Relaxed structures: I4/mmm BaO2(110) on P-3m1 Ag2BaS2(10-11)

2 cells of BaO2(110) on 1 of Ag2BaS2(10-11), with [1-11] along [1-210]; the film is strained by +0.6% and −3.6% in the plane and +1.3% along its normal. The learned potential PET-MAD placed the film on the substrate, for up to three pairs of terminations. DFT then relaxed up to 6 Å on each side of the interface, with the rest of the substrate held and the rest of the film rigid, and the same atoms of each slab alone.

The interface (14 Ag, 21 Ba, 28 O and 14 S atoms), relaxed in r2SCAN+rVV10:
77
Lattice="4.3526 0 0 -2.1763 8.1296 0 0 0 53.76" pbc="T T F"
S 2.175 3.649 7.023
Ag -0.001 2.37 7.21
Ba -0.001 5.799 7.285
S 2.174 7.981 7.652
Ag 2.175 1.087 8.536
Ag 2.176 3.968 9.625
S -0.001 5.306 10.406
Ba 2.174 7.499 10.734
S 2.175 1.629 11.037
Ag 0 2.958 11.704
Ag 0 5.7 13.105
S 2.176 7.052 13.816
Ba 2.176 1.138 14.075
S 0 3.354 14.333
Ag 2.176 4.706 15.044
Ag 2.176 7.448 16.445
S 2.176 0.67 17.156
Ba 0 2.886 17.414
S 2.176 5.102 17.673
Ag 0 6.454 18.384
Ag 2.176 1.067 19.785
S 0 2.418 20.496
Ba 2.176 4.634 20.754
S 0 6.85 21.013
Ag 0 0.072 21.724
Ag 0 2.814 23.125
S 2.175 4.179 23.819
Ba 0.003 6.411 24.092
S 0.007 0.442 24.38
Ag 2.183 1.749 24.937
Ag 2.192 4.726 26.334
S -0.028 5.957 27.225
S 2.217 2.216 27.512
Ba 4.339 0.02 27.642
Ag 0.059 3.469 27.753
O 1.462 7.612 30.271
O 0.462 0.376 30.358
Ba -0.658 5.956 30.464
Ba 2.558 2.011 30.591
O 0.373 3.535 30.597
O 1.515 4.464 30.715
O 1.987 1.469 33.238
O -1.264 5.57 33.228
O -0.113 6.496 33.182
Ba 2.03 8.032 33.183
O 3.146 2.386 33.274
Ba 0.93 3.987 33.268
O 0.446 0.353 35.94
Ba 2.569 1.946 35.941
O 0.337 3.54 35.943
O 1.534 4.418 35.94
Ba -0.695 6.011 35.941
O 1.425 7.605 35.943
O 1.969 1.508 38.658
O 3.167 2.385 38.655
Ba 0.937 3.978 38.657
O -1.295 5.573 38.658
O -0.098 6.45 38.655
Ba 2.025 8.043 38.657
O 0.446 0.353 41.371
Ba 2.569 1.946 41.372
O 0.337 3.54 41.374
O 1.534 4.418 41.371
Ba -0.695 6.011 41.372
O 1.425 7.605 41.374
O 1.986 1.487 44.115
O 3.144 2.412 44.117
Ba 0.933 3.978 44.081
O -1.278 5.552 44.115
O -0.12 6.476 44.117
Ba 2.021 8.043 44.081
O 0.422 0.378 46.739
O 0.353 3.522 46.74
O 1.51 4.443 46.739
O 1.441 7.587 46.74
Ba 2.565 1.947 46.763
Ba -0.699 6.012 46.763

The slab of P-3m1 Ag2BaS2(10-11) alone (14 Ag, 7 Ba and 14 S atoms), relaxed in r2SCAN+rVV10:
35
Lattice="4.3526 0 0 -2.1763 8.1296 0 0 0 34.56" pbc="T T F"
S 2.175 3.649 6.896
Ag -0.001 2.37 7.084
Ba -0.001 5.799 7.158
S 2.174 7.981 7.525
Ag 2.175 1.087 8.409
Ag 2.176 3.968 9.498
S -0.001 5.306 10.279
Ba 2.174 7.499 10.607
S 2.175 1.629 10.91
Ag 0 2.958 11.578
Ag 0 5.7 12.979
S 2.176 7.052 13.689
Ba 2.176 1.138 13.948
S 0 3.354 14.206
Ag 2.176 4.706 14.917
Ag 2.176 7.448 16.318
S 2.176 0.67 17.029
Ba 0 2.886 17.288
S 2.176 5.102 17.546
Ag 0 6.454 18.257
Ag 2.176 1.067 19.658
S 0 2.418 20.369
Ba 2.176 4.634 20.627
S 0 6.85 20.886
Ag 0 0.072 21.597
Ag 0 2.814 22.998
S 2.178 4.152 23.678
Ba 0.003 6.413 23.957
S 0.003 0.478 24.288
Ag 2.178 1.837 25.053
Ag 2.182 4.707 26.195
S 0.005 5.921 27.048
Ba 2.182 8.104 27.388
Ag 0.008 3.395 27.46
S 2.184 2.136 27.643

The strained slab of I4/mmm BaO2(110) alone (14 Ba and 28 O atoms), relaxed in r2SCAN+rVV10:
42
Lattice="4.3526 0 0 -2.1763 8.1296 0 0 0 30.24" pbc="T T F"
O 0.425 0.378 7.034
Ba 2.566 1.949 7.029
O 0.352 3.522 7.034
O 1.513 4.443 7.034
Ba -0.699 6.014 7.029
O 1.44 7.587 7.034
O 1.989 1.488 9.681
O 3.143 2.411 9.68
Ba 0.934 3.981 9.69
O -1.275 5.553 9.682
O -0.122 6.476 9.679
Ba 2.022 8.046 9.69
O 0.447 0.355 12.403
Ba 2.57 1.948 12.405
O 0.337 3.543 12.406
O 1.535 4.42 12.403
Ba -0.695 6.013 12.405
O 1.426 7.607 12.406
O 1.97 1.51 15.122
O 3.167 2.387 15.119
Ba 0.938 3.981 15.12
O -1.295 5.575 15.122
O -0.097 6.452 15.119
Ba 2.026 8.046 15.12
O 0.447 0.355 17.834
Ba 2.57 1.948 17.835
O 0.337 3.543 17.837
O 1.535 4.42 17.834
Ba -0.695 6.013 17.835
O 1.426 7.607 17.837
Ba 0.933 3.98 20.545
Ba 2.021 8.045 20.545
O 1.986 1.489 20.578
O 3.145 2.414 20.581
O -1.278 5.554 20.578
O -0.12 6.479 20.581
O 0.423 0.38 23.203
Ba 2.566 1.95 23.226
O 0.354 3.525 23.203
O 1.511 4.445 23.203
Ba -0.699 6.015 23.226
O 1.442 7.59 23.203
